Relaxed structures from a DFT study of these cases:
- triethylaluminium adsorbed on a full inhibitor layer of butanethiol (bound by BuSH → C4H9S* + ½ H2; 5.9 per nm²) on bare Mo(110)
- the reaction AlEt3 → C6H14Al* + H* (by C-H scission; AlEt3 = triethylaluminium) at a full inhibitor layer of butanethiol (bound by BuSH → C4H9S* + ½ H2; 5.9 per nm²) on bare Mo(110)
- the reaction AlEt3 → AlEt2* + Et* (AlEt3 = triethylaluminium) at a full inhibitor layer of butanethiol (bound by BuSH → C4H9S* + ½ H2; 5.9 per nm²) on bare Mo(110)
- the reaction [C4H9S]* + AlEt3 → Et* + [C4H9S]AlEt2 (AlEt3 = triethylaluminium) at a full inhibitor layer of butanethiol (bound by BuSH → C4H9S* + ½ H2; 5.9 per nm²) on bare Mo(110)
- triethylaluminium adsorbed on a full inhibitor layer of butanethiol (bound by BuSH → C4H9S* + ½ H2; 5.9 per nm²), less one molecule per cell, on bare Mo(110)
- the reaction AlEt3 → C6H14Al* + H* (by C-H scission; AlEt3 = triethylaluminium) at a full inhibitor layer of butanethiol (bound by BuSH → C4H9S* + ½ H2; 5.9 per nm²), less one molecule per cell, on bare Mo(110)
- the reaction [C4H9S]* + AlEt3 → Et* + [C4H9S]AlEt2 (AlEt3 = triethylaluminium) at a full inhibitor layer of butanethiol (bound by BuSH → C4H9S* + ½ H2; 5.9 per nm²), less one molecule per cell, on bare Mo(110)
- the reaction AlEt3 → AlEt2* + Et* (AlEt3 = triethylaluminium) at a full inhibitor layer of butanethiol (bound by BuSH → C4H9S* + ½ H2; 5.9 per nm²), less one molecule per cell, on bare Mo(110)

They can include metastable forms and reference structures, such as a clean host or a free molecule. Learned potentials proposed many of the starting structures, and made any amorphous part.

A slab (AlC38H87Mo88S8), relaxed in r2SCAN+rVV10 with the first 44 atoms held:
222
Lattice="12.9631 0 0 -6.1003 11.8623 0 0 0 30" pbc="T T F"
Mo 6.482 0 6
Mo 9.15 0.539 6
Mo 11.819 1.078 6
Mo 1.525 1.618 6
Mo 4.194 2.157 6
Mo 6.863 2.696 6
Mo 9.532 3.235 6
Mo -0.762 3.774 6
Mo 1.906 4.314 6
Mo 4.575 4.853 6
Mo 7.244 5.392 6
Mo -3.05 5.931 6
Mo -0.381 6.47 6
Mo 2.288 7.01 6
Mo 4.957 7.549 6
Mo 7.625 8.088 6
Mo -2.669 8.627 6
Mo 0 9.166 6
Mo 2.669 9.706 6
Mo 5.338 10.245 6
Mo -4.957 10.784 6
Mo -2.288 11.323 6
Mo 0 0 8.223
Mo 2.669 0.539 8.223
Mo 5.338 1.078 8.223
Mo 8.007 1.618 8.223
Mo 10.676 2.157 8.223
Mo 0.381 2.696 8.223
Mo 3.05 3.235 8.223
Mo 5.719 3.774 8.223
Mo 8.388 4.314 8.223
Mo -1.906 4.853 8.223
Mo 0.763 5.392 8.223
Mo 3.431 5.931 8.223
Mo 6.1 6.47 8.223
Mo 8.769 7.01 8.223
Mo -1.525 7.549 8.223
Mo 1.144 8.088 8.223
Mo 3.813 8.627 8.223
Mo 6.482 9.166 8.223
Mo -3.813 9.706 8.223
Mo -1.144 10.245 8.223
Mo 1.525 10.784 8.223
Mo 4.194 11.323 8.223
Mo 11.793 1.1 10.405
Mo 1.544 1.601 10.439
Mo 6.86 2.709 10.43
Mo -0.761 3.768 10.443
Mo 1.904 4.319 10.426
Mo 4.542 4.871 10.397
Mo 7.252 5.385 10.438
Mo 9.889 5.924 10.438
Mo 7.599 8.111 10.429
Mo -2.664 8.637 10.433
Mo -4.946 10.789 10.427
Mo 9.149 0.54 10.477
Mo 4.19 2.141 10.477
Mo 9.53 3.244 10.513
Mo -0.411 6.456 10.479
Mo 2.282 7.022 10.463
Mo 4.953 7.556 10.509
Mo -0.005 9.169 10.464
Mo 2.668 9.686 10.452
Mo 5.321 10.23 10.475
Mo -2.278 11.331 10.463
Mo 0.384 11.859 10.475
Mo 0.006 0.018 12.508
Mo 5.745 3.831 12.536
Mo 8.815 7.008 12.532
Mo 5.354 1.07 12.611
Mo 0.358 2.643 12.574
Mo 3.112 3.191 12.587
Mo 0.751 5.36 12.603
Mo 6.081 6.473 12.589
Mo -3.712 9.669 12.554
Mo 1.554 10.751 12.63
Mo 4.168 11.27 12.625
Mo 8.038 1.598 12.651
Mo 10.707 2.141 12.653
Mo -1.911 4.807 12.738
Mo 3.375 5.863 12.663
Mo -1.458 7.545 12.653
Mo 1.123 7.995 12.67
Mo 6.601 9.255 12.716
Mo -1.09 10.218 12.663
Mo 2.611 0.485 12.753
Mo 8.33 4.343 12.781
Mo 3.866 8.609 12.752
C 2.655 7.352 14.346
S -0.273 4.085 14.428
S 5.611 7.955 14.444
S -5.092 10.827 14.394
S 9.572 0.993 14.498
S 3.614 1.82 14.526
H 3.417 5.178 14.538
S 9.484 5.805 14.472
S 6.853 3.233 14.554
H 1.556 7.525 14.569
S 0.351 10.423 14.74
H 3.126 8.239 14.818
C 3.044 6.097 15.122
Al -0.621 8.339 15.241
H -3.232 8.743 15.431
H 6.859 0.754 15.608
H 5.896 5.12 15.728
H 2.189 5.684 15.656
H -0.108 0.538 15.807
H 4.885 3.682 15.827
H 3.86 6.286 15.821
H 5.972 10.825 15.828
H 9.53 2.942 15.888
C 6.932 11.33 15.945
H 1.712 1.591 16
C 5.906 4.051 15.952
H 7.695 5.596 16.017
H 8.448 7.192 16.046
C 9.387 1.886 16.126
C 2.671 2.098 16.111
H 2.482 3.174 16.12
C 8.638 6.123 16.11
C -2.383 8.673 16.113
C 0.306 11.732 16.052
H 5.356 0.09 16.221
H -1.785 3.915 16.248
C -0.82 4.416 16.172
H -0.996 5.492 16.174
C 5.81 8.066 16.297
H 8.334 1.759 16.373
H -2.487 10.794 16.357
H 6.727 8.625 16.479
H 0.72 6.572 16.623
H 5.978 7.034 16.614
H 1.515 8.105 16.725
H 3.694 8.198 16.704
C 0.525 7.636 16.785
H -2.542 7.807 16.751
H 4.527 9.725 16.816
C 4.627 8.657 17.038
C -2.271 9.92 16.974
H 11.277 1.758 17.162
H 1.061 4.508 17.227
C -5.335 11.01 17.244
H 10.297 0.31 17.27
H 3.577 0.581 17.335
C 10.247 1.405 17.275
C 3.428 1.661 17.348
H 4.429 2.099 17.342
H 0.294 2.928 17.26
C 6.462 3.711 17.315
C 0.093 4.002 17.306
H -2.552 6.058 17.333
H -5.07 9.948 17.276
C 1.004 11.259 17.328
H -4.388 11.546 17.293
H 2.071 11.501 17.282
H 6.452 2.624 17.436
H 7.513 4.001 17.381
C 9.357 5.789 17.397
H -1.271 10.049 17.386
H 0.959 10.17 17.386
H 9.337 4.713 17.588
H -2.957 9.933 17.83
C -0.017 7.807 18.21
H 5.664 5.441 18.309
H -1.065 7.506 18.294
H 4.646 4.028 18.436
H 8.786 7.62 18.353
H 5.798 10.915 18.376
H -0.236 0.582 18.487
H 6.499 1.077 18.546
C 5.69 4.356 18.461
C 4.747 8.432 18.544
H 0.016 8.845 18.542
C 6.791 11.363 18.467
H 1.701 1.626 18.623
C 9.648 1.882 18.601
C 2.711 2.047 18.635
H 9.56 2.974 18.584
C -0.568 4.367 18.637
H -0.84 5.422 18.605
H 7.67 6.303 18.644
C 8.735 6.546 18.571
H -0.699 11.593 18.583
C 0.364 11.847 18.587
H 8.62 1.514 18.661
H 2.579 3.133 18.663
H -1.509 3.818 18.724
H 4.721 7.355 18.743
H 0.547 7.224 18.949
H 5.722 8.783 18.9
H 2.651 8.746 18.974
H 3.633 10.196 19.112
C 3.624 9.12 19.302
C 10.411 1.458 19.848
C 6.311 4.042 19.817
H 1.218 4.684 19.829
H 7.595 9.834 19.778
C -5.522 10.917 19.768
H 10.494 0.371 19.913
H 3.57 0.499 19.89
C 3.441 1.584 19.887
H 11.424 1.864 19.86
H 4.435 2.029 19.949
C 0.281 4.123 19.876
H 7.328 4.436 19.879
C 9.434 6.259 19.894
H -2.495 6.608 19.873
H -4.544 11.384 19.9
C 0.982 11.376 19.896
H 6.375 2.964 19.982
H 0.533 3.068 20
H 0.933 10.289 19.99
H 2.031 11.663 19.976
H 9.456 5.187 20.11
H 3.7 8.969 20.38
H 5.734 4.473 20.637
H 6.826 11.176 20.633
H 9.903 1.808 20.75
H 8.931 6.756 20.726
H 0.453 11.808 20.75
H 2.894 1.859 20.792
H -0.253 4.445 20.773

A slab (C30H68Mo88S7), relaxed in r2SCAN+rVV10 with the first 44 atoms held:
193
Lattice="12.9631 0 0 -6.1003 11.8623 0 0 0 30" pbc="T T F"
Mo 6.482 0 6
Mo 9.15 0.539 6
Mo 11.819 1.078 6
Mo 1.525 1.618 6
Mo 4.194 2.157 6
Mo 6.863 2.696 6
Mo 9.532 3.235 6
Mo -0.762 3.774 6
Mo 1.906 4.314 6
Mo 4.575 4.853 6
Mo 7.244 5.392 6
Mo -3.05 5.931 6
Mo -0.381 6.47 6
Mo 2.288 7.01 6
Mo 4.957 7.549 6
Mo 7.625 8.088 6
Mo -2.669 8.627 6
Mo 0 9.166 6
Mo 2.669 9.706 6
Mo 5.338 10.245 6
Mo -4.957 10.784 6
Mo -2.288 11.323 6
Mo 0 0 8.223
Mo 2.669 0.539 8.223
Mo 5.338 1.078 8.223
Mo 8.007 1.618 8.223
Mo 10.676 2.157 8.223
Mo 0.381 2.696 8.223
Mo 3.05 3.235 8.223
Mo 5.719 3.774 8.223
Mo 8.388 4.314 8.223
Mo -1.906 4.853 8.223
Mo 0.763 5.392 8.223
Mo 3.431 5.931 8.223
Mo 6.1 6.47 8.223
Mo 8.769 7.01 8.223
Mo -1.525 7.549 8.223
Mo 1.144 8.088 8.223
Mo 3.813 8.627 8.223
Mo 6.482 9.166 8.223
Mo -3.813 9.706 8.223
Mo -1.144 10.245 8.223
Mo 1.525 10.784 8.223
Mo 4.194 11.323 8.223
Mo 6.505 0.002 10.386
Mo 11.806 1.099 10.417
Mo 1.545 1.593 10.444
Mo -0.769 3.771 10.45
Mo 1.888 4.328 10.43
Mo 9.895 5.931 10.444
Mo -2.675 8.609 10.445
Mo 2.669 9.705 10.436
Mo 9.157 0.549 10.465
Mo 4.191 2.161 10.46
Mo 6.841 2.713 10.463
Mo 9.53 3.227 10.463
Mo 4.546 4.858 10.459
Mo 7.233 5.373 10.46
Mo -0.381 6.469 10.467
Mo 2.292 7.033 10.494
Mo 4.975 7.56 10.484
Mo 7.604 8.088 10.461
Mo 0.005 9.155 10.46
Mo 5.336 10.23 10.475
Mo -4.945 10.788 10.458
Mo -2.272 11.316 10.46
Mo 0.017 0.01 12.577
Mo 5.383 1.033 12.557
Mo 8.026 1.542 12.617
Mo 0.38 2.661 12.58
Mo 3.066 3.255 12.584
Mo 8.38 4.332 12.644
Mo -1.937 4.799 12.601
Mo 0.795 5.391 12.611
Mo 3.391 5.88 12.606
Mo 6.067 6.466 12.6
Mo 8.792 6.974 12.636
Mo -1.538 7.591 12.626
Mo -3.784 9.704 12.569
Mo -1.144 10.234 12.555
Mo 1.503 10.738 12.559
Mo 4.238 11.347 12.603
Mo 10.701 2.166 12.666
Mo 5.745 3.767 12.75
Mo 1.14 8.08 12.72
Mo 3.783 8.669 12.732
Mo 6.51 9.197 12.692
Mo 2.687 0.515 12.793
S 4.082 1.942 14.336
S -0.383 4.093 14.392
C 1.993 9.305 14.439
S -4.807 11.06 14.432
S 9.517 0.997 14.479
S 5.374 7.915 14.45
S -2.778 6.862 14.644
S 7.177 3.834 14.743
H 0.566 7.559 14.658
H 1.684 10.365 14.653
H 3.038 9.271 14.797
C 1.127 8.359 15.254
H 7.414 6.142 15.438
H 1.983 5.364 15.482
H -2.517 9.087 15.601
H 6.341 0.858 15.671
H 9.605 2.976 15.78
H 0.328 8.892 15.772
C 7.07 5.237 15.945
H 1.226 1.022 15.956
H 1.72 7.773 15.961
C -2.86 8.129 16.002
H 6.766 9.087 16.018
C 4.509 1.844 16.139
C 9.598 1.927 16.082
H 2.063 3.75 16.135
C 0.088 4.602 16.121
H -1.061 11.626 16.086
C -5.047 11.816 16.124
H 6.012 5.352 16.197
C 5.866 8.481 16.159
C 1.587 4.726 16.286
H -0.424 5.556 16.27
H -3.914 8.228 16.277
H 6.853 11.674 16.335
C 5.499 0.722 16.363
H 4.948 2.817 16.376
H 4.513 10.146 16.36
H 11.702 1.856 16.492
H 8.64 1.727 16.57
H 3.576 1.716 16.692
H 6.139 7.569 16.69
H -0.347 3.863 16.799
H -0.976 7.561 16.845
H 8.962 4.888 16.877
H 3.846 6.136 16.923
C 4.784 9.233 16.904
H -3.124 11.279 16.928
C 10.759 1.611 16.995
H 3.879 8.616 16.961
H 10.795 0.54 17.225
C 7.908 4.936 17.175
C -2.016 7.658 17.173
C -4.178 11.255 17.227
H 1.73 11.44 17.316
H -4.427 10.201 17.394
H -2.334 6.65 17.467
H 7.649 3.943 17.564
C 1.978 5.309 17.641
H 4.016 4.566 17.707
C 6.014 0.664 17.796
C 3.484 5.52 17.753
H 1.459 6.265 17.782
H 0.387 10.41 17.803
H 8.04 6.956 17.916
H 6.512 1.612 18.036
H 10.556 3.484 18.026
C 0.879 11.367 18.001
H -1.835 9.604 18.067
C 10.609 2.421 18.284
C 7.742 5.968 18.287
C 5.248 9.572 18.321
H 6.099 10.263 18.267
H 2.043 1.215 18.367
H 1.629 4.654 18.448
C -2.069 8.581 18.383
C 1.717 0.179 18.521
H 5.172 0.578 18.493
H 6.68 6.046 18.552
H 0.645 0.236 18.726
H 9.643 2.177 18.742
H 3.759 6.014 18.688
H -3.093 8.611 18.77
H 5.628 8.661 18.797
H 3.772 11.106 18.753
H -0.266 2.45 18.869
H 1.266 11.337 19.021
H -0.078 8.157 19.123
C 4.145 10.174 19.18
C 11.723 2.197 19.294
H 9.62 5.545 19.287
H 3.295 9.489 19.255
C 8.556 5.62 19.527
C -1.11 8.151 19.484
H 11.761 1.151 19.611
H -2.599 11.36 19.561
C -3.674 11.446 19.729
H -1.333 7.137 19.827
H 8.246 4.656 19.938
H -4.052 10.445 19.949
H -1.385 2.81 20.186
H 4.495 10.386 20.193
H 8.444 6.372 20.311
H -1.165 8.816 20.348
H 2.274 0.201 20.616

A molecule (AlC8H19S), relaxed in r2SCAN+rVV10:
29
AlC8H19S
C 1.395 2.458 -2.999
C 0.527 1.209 -2.918
C 1.128 0.103 -2.055
C 1.435 0.502 -0.618
S -0.028 1.146 0.297
H 1.467 2.957 -2.031
H 2.408 2.218 -3.329
H 0.978 3.179 -3.703
H 0.365 0.809 -3.923
H -0.458 1.474 -2.525
H 0.452 -0.759 -2.047
H 2.068 -0.239 -2.507
H 2.172 1.305 -0.586
H 1.855 -0.343 -0.073
Al -0.864 -0.669 1.182
C -3.027 1.011 2.306
C -2.505 -0.428 2.216
H -3.947 1.081 2.893
H -2.294 1.674 2.769
H -3.239 1.422 1.317
H -2.336 -0.833 3.222
H -3.276 -1.083 1.789
C 1.2 -2.514 2.085
C 0.106 -2.366 1.011
H 1.944 -1.715 2.021
H 0.784 -2.478 3.094
H 1.738 -3.461 1.995
H -0.602 -3.197 1.098
H 0.554 -2.464 0.016
